Relaxed crystal structures

MnAl15W8O48 (C2), relaxed in HSE06:
{"group": "C2", "cell": {"a": 9.532, "b": 16.446, "c": 8.544, "beta": 90.2}, "sites": [["Mn", "2a", 0, 0, 0], ["Al", "2a", 0, 0.3318, 0], ["Al", "2a", 0, 0.4976, 0], ["Al", "2a", 0, 0.832, 0], ["Al", "2b", 0, 0.332, 0.5], ["Al", "2b", 0, 0.4996, 0.5], ["Al", "2b", 0, 0.8325, 0.5], ["Al", "2b", 0, 0.9986, 0.5], ["Al", "4c", 0.2465, 0.5832, 0.9996], ["Al", "4c", 0.2496, 0.5818, 0.4997], ["Al", "4c", 0.2497, 0.7492, 0.5015], ["Al", "4c", 0.2499, 0.7494, 0.9993], ["W", "4c", 0.0011, 0.1665, 0.7488], ["W", "4c", 0.0005, 0.6659, 0.2504], ["W", "4c", 0.2478, 0.4155, 0.7487], ["W", "4c", 0.2487, 0.4156, 0.2503], ["O", "4c", 0.0798, 0.5836, 0.1204], ["O", "4c", 0.0822, 0.0828, 0.6211], ["O", "4c", 0.0823, 0.2476, 0.1206], ["O", "4c", 0.0827, 0.2476, 0.621], ["O", "4c", 0.0826, 0.4142, 0.1214], ["O", "4c", 0.0827, 0.5839, 0.6212], ["O", "4c", 0.0827, 0.7482, 0.1204], ["O", "4c", 0.0826, 0.7484, 0.6204], ["O", "4c", 0.0849, 0.4153, 0.622], ["O", "4c", 0.0854, 0.9146, 0.1199], ["O", "4c", 0.0861, 0.0838, 0.1204], ["O", "4c", 0.0858, 0.9155, 0.6198], ["O", "4c", 0.1642, 0.1652, 0.3801], ["O", "4c", 0.1647, 0.1654, 0.8794], ["O", "4c", 0.1646, 0.3324, 0.382], ["O", "4c", 0.1649, 0.4977, 0.384], ["O", "4c", 0.165, 0.6659, 0.3797], ["O", "4c", 0.1649, 0.6665, 0.8796], ["O", "4c", 0.1674, 0.4979, 0.8802], ["O", "4c", 0.1674, 0.9977, 0.3785], ["O", "4c", 0.168, 0.3327, 0.8798], ["O", "4c", 0.1678, 0.8334, 0.3788], ["O", "4c", 0.1681, 0.8334, 0.8786], ["O", "4c", 0.184, 0.9997, 0.8702]]}

PtAl15W8O48 (C2), relaxed in HSE06:
{"group": "C2", "cell": {"a": 9.55, "b": 16.496, "c": 8.551, "beta": 90.16}, "sites": [["Pt", "2a", 0, 0, 0], ["Al", "2a", 0, 0.3323, 0], ["Al", "2a", 0, 0.4973, 0], ["Al", "2a", 0, 0.83, 0], ["Al", "2b", 0, 0.3325, 0.5], ["Al", "2b", 0, 0.5002, 0.5], ["Al", "2b", 0, 0.833, 0.5], ["Al", "2b", 0, 0.999, 0.5], ["Al", "4c", 0.2443, 0.5843, 0.9994], ["Al", "4c", 0.2491, 0.2499, 0.0007], ["Al", "4c", 0.2493, 0.7494, 0.5018], ["Al", "4c", 0.2498, 0.582, 0.4997], ["W", "4c", 0.0005, 0.666, 0.2508], ["W", "4c", 0.0015, 0.1678, 0.7476], ["W", "4c", 0.2463, 0.4154, 0.7476], ["W", "4c", 0.248, 0.4151, 0.2513], ["O", "4c", 0.0788, 0.5838, 0.1202], ["O", "4c", 0.0817, 0.0834, 0.6212], ["O", "4c", 0.0822, 0.2485, 0.121], ["O", "4c", 0.0822, 0.4143, 0.1212], ["O", "4c", 0.0823, 0.7487, 0.6206], ["O", "4c", 0.0828, 0.2485, 0.6204], ["O", "4c", 0.0828, 0.5843, 0.6213], ["O", "4c", 0.084, 0.4155, 0.6217], ["O", "4c", 0.0837, 0.7476, 0.1204], ["O", "4c", 0.086, 0.916, 0.62], ["O", "4c", 0.0868, 0.9105, 0.1231], ["O", "4c", 0.0916, 0.0871, 0.1237], ["O", "4c", 0.1642, 0.1659, 0.381], ["O", "4c", 0.164, 0.1656, 0.8792], ["O", "4c", 0.1641, 0.3326, 0.3821], ["O", "4c", 0.1641, 0.6674, 0.8797], ["O", "4c", 0.1647, 0.498, 0.385], ["O", "4c", 0.1649, 0.6662, 0.3798], ["O", "4c", 0.1671, 0.3327, 0.8792], ["O", "4c", 0.1675, 0.9978, 0.3782], ["O", "4c", 0.1681, 0.4979, 0.88], ["O", "4c", 0.1684, 0.8335, 0.38], ["O", "4c", 0.1682, 0.8338, 0.8789], ["O", "4c", 0.1884, 0.0011, 0.8686]]}

Al15ZrW8O48 (P1), relaxed in HSE06:
{"group": "P1", "cell": {"a": 8.57, "b": 9.559, "c": 9.551, "alpha": 119.88, "beta": 90.04, "gamma": 89.99}, "sites": [["Zr", "1a", 0.0056, 0.1647, 0.3351], ["Al", "1a", -0.0006, 0.3394, 0.1609], ["Al", "1a", -0.0001, 0.1632, 0.8313], ["Al", "1a", -0.0003, 0.34, 0.6798], ["Al", "1a", 0.0023, 0.6692, 0.3362], ["Al", "1a", 0.0025, 0.8195, 0.1621], ["Al", "1a", -0.0003, 0.6685, 0.8321], ["Al", "1a", -0.0002, 0.8348, 0.6664], ["Al", "1a", 0.4993, 0.1653, 0.334], ["Al", "1a", 0.5003, 0.3325, 0.1671], ["Al", "1a", 0.5, 0.1693, 0.8336], ["Al", "1a", 0.4983, 0.3321, 0.6663], ["Al", "1a", 0.4984, 0.6663, 0.3322], ["Al", "1a", 0.4985, 0.8353, 0.1685], ["Al", "1a", 0.5012, 0.6658, 0.8346], ["Al", "1a", 0.5004, 0.8334, 0.6645], ["W", "1a", 0.254, -0.0022, -0.007], ["W", "1a", 0.2538, -0.0035, 0.5034], ["W", "1a", 0.2519, 0.4996, 0], ["W", "1a", 0.2537, 0.5067, 0.5047], ["W", "1a", 0.7474, -0.0034, -0.0045], ["W", "1a", 0.7467, -0.002, 0.5035], ["W", "1a", 0.748, 0.5005, 0.0008], ["W", "1a", 0.7473, 0.5047, 0.5015], ["O", "1a", 0.1209, 0.1631, 0.0005], ["O", "1a", 0.3799, 0.3361, 0.0017], ["O", "1a", 0.1264, -0.0181, 0.1524], ["O", "1a", 0.3821, 0.0006, 0.3348], ["O", "1a", 0.1257, 0.3468, 0.3296], ["O", "1a", 0.3788, 0.1623, 0.1633], ["O", "1a", 0.1224, 0.1768, 0.5213], ["O", "1a", 0.3786, 0.3365, 0.4989], ["O", "1a", 0.1173, 0, 0.6677], ["O", "1a", 0.38, -0.002, 0.8324], ["O", "1a", 0.1201, 0.3357, 0.8404], ["O", "1a", 0.3865, 0.1689, 0.6708], ["O", "1a", 0.1206, 0.6604, -0.0053], ["O", "1a", 0.3828, 0.8348, -0.0026], ["O", "1a", 0.1207, 0.5024, 0.1644], ["O", "1a", 0.3828, 0.5002, 0.3363], ["O", "1a", 0.1174, 0.8294, 0.3315], ["O", "1a", 0.3797, 0.6643, 0.1635], ["O", "1a", 0.1215, 0.6664, 0.5021], ["O", "1a", 0.3844, 0.8287, 0.4991], ["O", "1a", 0.1212, 0.5018, 0.6641], ["O", "1a", 0.3798, 0.5008, 0.8358], ["O", "1a", 0.121, 0.8348, 0.8333], ["O", "1a", 0.3809, 0.6668, 0.6658], ["O", "1a", 0.617, 0.1633, -0.0022], ["O", "1a", 0.8794, 0.3344, -0.0039], ["O", "1a", 0.6218, 0.0008, 0.1632], ["O", "1a", 0.8736, 0.9837, 0.3292], ["O", "1a", 0.6214, 0.3355, 0.337], ["O", "1a", 0.8739, 0.1702, 0.1543], ["O", "1a", 0.6227, 0.1635, 0.4993], ["O", "1a", 0.8746, 0.3465, 0.5161], ["O", "1a", 0.6216, -0.0013, 0.6663], ["O", "1a", 0.8783, -0.0012, 0.8344], ["O", "1a", 0.6219, 0.3373, 0.8364], ["O", "1a", 0.8774, 0.164, 0.6647], ["O", "1a", 0.6206, 0.6658, 0.0013], ["O", "1a", 0.8792, 0.8364, 0], ["O", "1a", 0.6203, 0.4996, 0.165], ["O", "1a", 0.8795, 0.5006, 0.3369], ["O", "1a", 0.6189, 0.8344, 0.3363], ["O", "1a", 0.8786, 0.6599, 0.1645], ["O", "1a", 0.6212, 0.6656, 0.5011], ["O", "1a", 0.8777, 0.8342, 0.5013], ["O", "1a", 0.6176, 0.5014, 0.6652], ["O", "1a", 0.8794, 0.5045, 0.8387], ["O", "1a", 0.62, 0.8346, 0.8326], ["O", "1a", 0.879, 0.6668, 0.6652]]}

Al15RuW8O48 (P312), relaxed in HSE06:
{"group": "P312", "cell": {"a": 9.526, "c": 8.542}, "sites": [["Al", "1a", 0, 0, 0], ["Al", "1b", 0, 0, 0.5], ["Al", "1c", "1/3", "2/3", 0], ["Al", "3j", 0.4999, 0.5001, 0], ["Al", "3j", 0.833, 0.167, 0], ["Al", "3k", 0.502, 0.498, 0.5], ["Al", "3k", 0.8341, 0.1659, 0.5], ["Ru", "1d", "1/3", "2/3", 0.5], ["W", "2i", "2/3", "1/3", 0.2497], ["W", "6l", 0.1648, 0.3306, 0.2485], ["O", "6l", 0.0008, 0.1669, 0.1201], ["O", "6l", 0.0009, 0.1668, 0.621], ["O", "6l", 0.0014, 0.3323, 0.8811], ["O", "6l", 0.0025, 0.3334, 0.3793], ["O", "6l", 0.1552, 0.4897, 0.6244], ["O", "6l", 0.1669, 0.498, 0.1209], ["O", "6l", 0.502, 0.1684, 0.1206], ["O", "6l", 0.5017, 0.1703, 0.6203]]}

Al15RhW8O48 (P312), relaxed in HSE06:
{"group": "P312", "cell": {"a": 9.52, "c": 8.541}, "sites": [["Al", "1a", 0, 0, 0], ["Al", "1b", 0, 0, 0.5], ["Al", "1c", "1/3", "2/3", 0], ["Al", "3j", 0.4998, 0.5002, 0], ["Al", "3j", 0.833, 0.167, 0], ["Al", "3k", 0.5017, 0.4983, 0.5], ["Al", "3k", 0.834, 0.166, 0.5], ["Rh", "1d", "1/3", "2/3", 0.5], ["W", "2i", "2/3", "1/3", 0.2497], ["W", "6l", 0.165, 0.331, 0.2487], ["O", "6l", 0.0009, 0.1671, 0.1201], ["O", "6l", 0.0009, 0.1669, 0.621], ["O", "6l", 0.0013, 0.3323, 0.8808], ["O", "6l", 0.0026, 0.3335, 0.3793], ["O", "6l", 0.1562, 0.4909, 0.6247], ["O", "6l", 0.1669, 0.4979, 0.1207], ["O", "6l", 0.5019, 0.1683, 0.1206], ["O", "6l", 0.5017, 0.17, 0.6203]]}

Al15TiW8O48 (P312), relaxed in r2SCAN:
{"group": "P312", "cell": {"a": 9.539, "c": 8.565}, "sites": [["Al", "1a", 0, 0, 0], ["Al", "1b", 0, 0, 0.5], ["Al", "1c", "1/3", "2/3", 0], ["Al", "3j", 0.4997, 0.5003, 0], ["Al", "3j", 0.8326, 0.1674, 0], ["Al", "3k", 0.5025, 0.4975, 0.5], ["Al", "3k", 0.8339, 0.1661, 0.5], ["Ti", "1d", "1/3", "2/3", 0.5], ["W", "2i", "2/3", "1/3", 0.2494], ["W", "6l", 0.1639, 0.3299, 0.2479], ["O", "6l", 0.0001, 0.1664, 0.1195], ["O", "6l", 0.0009, 0.1671, 0.6205], ["O", "6l", 0.0011, 0.3326, 0.8811], ["O", "6l", 0.0015, 0.3332, 0.3802], ["O", "6l", 0.1605, 0.4957, 0.6222], ["O", "6l", 0.167, 0.4985, 0.1205], ["O", "6l", 0.5014, 0.1676, 0.1202], ["O", "6l", 0.5009, 0.1691, 0.6202]]}

Al15VW8O48 (P312), relaxed in HSE06:
{"group": "P312", "cell": {"a": 9.516, "c": 8.542}, "sites": [["Al", "1a", 0, 0, 0], ["Al", "1b", 0, 0, 0.5], ["Al", "1c", "1/3", "2/3", 0], ["Al", "3j", 0.4999, 0.5001, 0], ["Al", "3j", 0.8332, 0.1668, 0], ["Al", "3k", 0.5017, 0.4983, 0.5], ["Al", "3k", 0.8339, 0.1661, 0.5], ["V", "1d", "1/3", "2/3", 0.5], ["W", "2i", "2/3", "1/3", 0.2496], ["W", "6l", 0.1655, 0.3314, 0.249], ["O", "6l", 0.0012, 0.1673, 0.1203], ["O", "6l", 0.0012, 0.1673, 0.6208], ["O", "6l", 0.0014, 0.3325, 0.8809], ["O", "6l", 0.0021, 0.3332, 0.3794], ["O", "6l", 0.1584, 0.4919, 0.6234], ["O", "6l", 0.1669, 0.498, 0.1208], ["O", "6l", 0.5019, 0.1684, 0.1206], ["O", "6l", 0.5017, 0.1698, 0.6204]]}

PdAl15W8O48 (C2), relaxed in HSE06:
{"group": "C2", "cell": {"a": 9.546, "b": 16.481, "c": 8.549, "beta": 90.18}, "sites": [["Pd", "2a", 0, 0, 0], ["Al", "2a", 0, 0.3322, 0], ["Al", "2a", 0, 0.4975, 0], ["Al", "2a", 0, 0.8307, 0], ["Al", "2b", 0, 0.3324, 0.5], ["Al", "2b", 0, 0.5, 0.5], ["Al", "2b", 0, 0.8328, 0.5], ["Al", "2b", 0, 0.999, 0.5], ["Al", "4c", 0.2453, 0.5839, 0.9998], ["Al", "4c", 0.2493, 0.2498, 0.0006], ["Al", "4c", 0.2494, 0.7494, 0.5015], ["Al", "4c", 0.2497, 0.582, 0.4997], ["W", "4c", 0.0004, 0.666, 0.2505], ["W", "4c", 0.0014, 0.1674, 0.7481], ["W", "4c", 0.2468, 0.4155, 0.748], ["W", "4c", 0.2482, 0.4153, 0.2511], ["O", "4c", 0.079, 0.5838, 0.1202], ["O", "4c", 0.0819, 0.0833, 0.6212], ["O", "4c", 0.0822, 0.2483, 0.1209], ["O", "4c", 0.0823, 0.4144, 0.1214], ["O", "4c", 0.0824, 0.7486, 0.6206], ["O", "4c", 0.0827, 0.2483, 0.6205], ["O", "4c", 0.0828, 0.5841, 0.6212], ["O", "4c", 0.0834, 0.7478, 0.1203], ["O", "4c", 0.0843, 0.4154, 0.6216], ["O", "4c", 0.086, 0.9159, 0.62], ["O", "4c", 0.0866, 0.9109, 0.123], ["O", "4c", 0.0909, 0.0868, 0.1235], ["O", "4c", 0.1642, 0.1658, 0.3809], ["O", "4c", 0.1642, 0.1656, 0.8791], ["O", "4c", 0.1644, 0.3326, 0.3818], ["O", "4c", 0.1643, 0.6672, 0.8798], ["O", "4c", 0.1648, 0.4978, 0.3846], ["O", "4c", 0.1649, 0.6661, 0.3797], ["O", "4c", 0.1673, 0.3328, 0.8794], ["O", "4c", 0.1675, 0.9978, 0.3784], ["O", "4c", 0.1679, 0.4979, 0.88], ["O", "4c", 0.1683, 0.8335, 0.3799], ["O", "4c", 0.1683, 0.8339, 0.8785], ["O", "4c", 0.188, 0.0009, 0.8685]]}

NiAl15W8O48 (C2), relaxed in HSE06:
{"group": "C2", "cell": {"a": 9.512, "b": 16.419, "c": 8.538, "beta": 90.19}, "sites": [["Ni", "2a", 0, 0, 0], ["Al", "2a", 0, 0.3318, 0], ["Al", "2a", 0, 0.498, 0], ["Al", "2a", 0, 0.8335, 0], ["Al", "2b", 0, 0.3321, 0.5], ["Al", "2b", 0, 0.4995, 0.5], ["Al", "2b", 0, 0.8323, 0.5], ["Al", "2b", 0, 0.9986, 0.5], ["Al", "4c", 0.2495, 0.5818, 0.4997], ["Al", "4c", 0.2492, 0.5821, 1], ["Al", "4c", 0.2494, 0.7491, 0.9993], ["Al", "4c", 0.2496, 0.7491, 0.5015], ["W", "4c", 0.0004, 0.6657, 0.2497], ["W", "4c", 0.0015, 0.166, 0.7492], ["W", "4c", 0.2486, 0.4158, 0.7493], ["W", "4c", 0.2496, 0.4157, 0.2498], ["O", "4c", 0.081, 0.5835, 0.1205], ["O", "4c", 0.0825, 0.0827, 0.6208], ["O", "4c", 0.0824, 0.2473, 0.1205], ["O", "4c", 0.0822, 0.7485, 0.1204], ["O", "4c", 0.0829, 0.2473, 0.6209], ["O", "4c", 0.0831, 0.4145, 0.1213], ["O", "4c", 0.0827, 0.5836, 0.6211], ["O", "4c", 0.0827, 0.7483, 0.6205], ["O", "4c", 0.0839, 0.0823, 0.1189], ["O", "4c", 0.0841, 0.9163, 0.1189], ["O", "4c", 0.0851, 0.4155, 0.6219], ["O", "4c", 0.0856, 0.9153, 0.6196], ["O", "4c", 0.1642, 0.1649, 0.3791], ["O", "4c", 0.1651, 0.1653, 0.8793], ["O", "4c", 0.1652, 0.3323, 0.3818], ["O", "4c", 0.1654, 0.4978, 0.3826], ["O", "4c", 0.1651, 0.6658, 0.3797], ["O", "4c", 0.1654, 0.6657, 0.8797], ["O", "4c", 0.1674, 0.498, 0.8803], ["O", "4c", 0.1674, 0.8334, 0.378], ["O", "4c", 0.1674, 0.9979, 0.3788], ["O", "4c", 0.1683, 0.3328, 0.8799], ["O", "4c", 0.168, 0.8332, 0.8786], ["O", "4c", 0.1787, 0.999, 0.8723]]}

NiAl15W8O48 (P312), relaxed in HSE06:
{"group": "P312", "cell": {"a": 9.505, "c": 8.539}, "sites": [["Ni", "1a", 0, 0, 0], ["Al", "1b", 0, 0, 0.5], ["Al", "1c", "1/3", "2/3", 0], ["Al", "1d", "1/3", "2/3", 0.5], ["Al", "3j", 0.4997, 0.5003, 0], ["Al", "3j", 0.8327, 0.1673, 0], ["Al", "3k", 0.5002, 0.4998, 0.5], ["Al", "3k", 0.8333, 0.1667, 0.5], ["W", "2i", "2/3", "1/3", 0.25], ["W", "6l", 0.1668, 0.3346, 0.2507], ["O", "6l", 0.0019, 0.1684, 0.3792], ["O", "6l", 0.0021, 0.3334, 0.1204], ["O", "6l", 0.0021, 0.3338, 0.6195], ["O", "6l", 0.1671, 0.4991, 0.3796], ["O", "6l", 0.167, 0.499, 0.8792], ["O", "6l", 0.1729, 0, 0.8771], ["O", "6l", 0.5017, 0.1684, 0.3794], ["O", "6l", 0.5025, 0.1684, 0.8796]]}
